Relaxed surfaces of Zn3GaS4Cl (I-4)

Miller indices refer to the conventional cell with roughly a = 5.4 Å, c = 52.2 Å. A slab's termination, or an adsorbate's site, needn't be the most stable one. Unless it was free, the lattice is the bulk crystal's, which may come from another functional.

A (001) slab (4 Cl, 4 Ga, 16 S and 12 Zn atoms), relaxed in r2SCAN+rVV10:
36
Lattice="5.3531 0 0 0 5.3531 0 0 0 37.4556" pbc="T T F"
Cl 4.009 1.27 6.953
Cl 1.344 4.083 6.953
Ga 0 0 8.009
S 1.354 1.392 9.334
S 3.999 3.961 9.334
Zn 2.677 0 10.572
Ga 0 2.677 10.571
S 4.022 1.365 11.997
S 1.331 3.988 11.997
Zn 0 0 13.324
Zn 2.677 2.677 13.353
S 1.341 1.326 14.687
S 4.012 4.027 14.687
Zn 2.677 0 16.045
Zn 0 2.677 16.023
S 4.018 1.343 17.381
S 1.335 4.011 17.381
Zn 0 0 18.728
Zn 2.677 2.677 18.728
S 1.343 1.335 20.075
S 4.011 4.018 20.075
Zn 2.677 0 21.432
Zn 0 2.677 21.41
S 4.027 1.341 22.769
S 1.326 4.012 22.769
Zn 0 0 24.132
Zn 2.677 2.677 24.103
S 1.365 1.331 25.458
S 3.988 4.022 25.458
Ga 2.677 0 26.885
Zn 0 2.677 26.884
S 3.961 1.354 28.121
S 1.392 3.999 28.121
Ga 0 0 29.447
Cl 1.27 1.344 30.503
Cl 4.083 4.009 30.503

A (001) slab (8 Cl, 8 Ga, 32 S and 24 Zn atoms), relaxed in r2SCAN+rVV10 with the first 38 atoms held:
72
Lattice="5.3531 0 0 0 5.3531 0 0 0 63.4917" pbc="T T F"
Zn 0 0 18.728
Zn 2.677 2.677 18.728
S 1.343 1.334 20.076
S 4.01 4.019 20.076
Zn 2.677 0 21.437
Zn 0 2.677 21.41
S 4.027 1.342 22.772
S 1.326 4.012 22.772
Zn 0 0 24.136
Zn 2.677 2.677 24.106
S 1.364 1.332 25.463
S 3.989 4.022 25.463
Ga 2.677 0 26.889
Zn 0 2.677 26.893
S 3.958 1.357 28.127
S 1.395 3.996 28.127
Ga 0 0 29.445
Cl 1.283 1.346 30.486
Cl 4.071 4.007 30.486
Cl 4.023 1.394 33.006
Cl 1.33 3.959 33.006
Ga 2.677 2.677 34.047
S 1.32 1.281 35.364
S 4.033 4.072 35.364
Ga 2.677 0 36.603
Zn 0 2.677 36.598
S 4.008 1.313 38.029
S 1.345 4.04 38.029
Zn 0 0 39.386
Zn 2.677 2.677 39.356
S 1.335 1.351 40.72
S 4.018 4.002 40.72
Zn 2.677 0 42.055
Zn 0 2.677 42.082
S 4.011 1.333 43.416
S 1.342 4.02 43.416
Zn 0 0 44.764
Zn 2.677 2.677 44.764
Cl 4.009 1.27 6.953
Cl 1.344 4.083 6.953
Ga 0 0 8.009
S 1.354 1.392 9.334
S 3.999 3.961 9.334
Zn 2.677 0 10.572
Ga 0 2.677 10.571
S 4.022 1.365 11.997
S 1.331 3.988 11.997
Zn 0 0 13.324
Zn 2.677 2.677 13.353
S 1.341 1.326 14.687
S 4.012 4.027 14.687
Zn 2.677 0 16.045
Zn 0 2.677 16.023
S 4.018 1.343 17.381
S 1.335 4.011 17.381
S 1.334 1.342 46.111
S 4.019 4.011 46.111
Zn 2.677 0 47.447
Zn 0 2.677 47.469
S 4.003 1.336 48.805
S 1.35 4.018 48.805
Zn 0 0 50.139
Zn 2.677 2.677 50.168
S 1.312 1.346 51.495
S 4.041 4.007 51.495
Zn 2.677 0 52.92
Ga 0 2.677 52.921
S 4.069 1.322 54.157
S 1.284 4.031 54.157
Ga 2.677 2.677 55.483
Cl 1.407 1.332 56.539
Cl 3.946 4.021 56.539
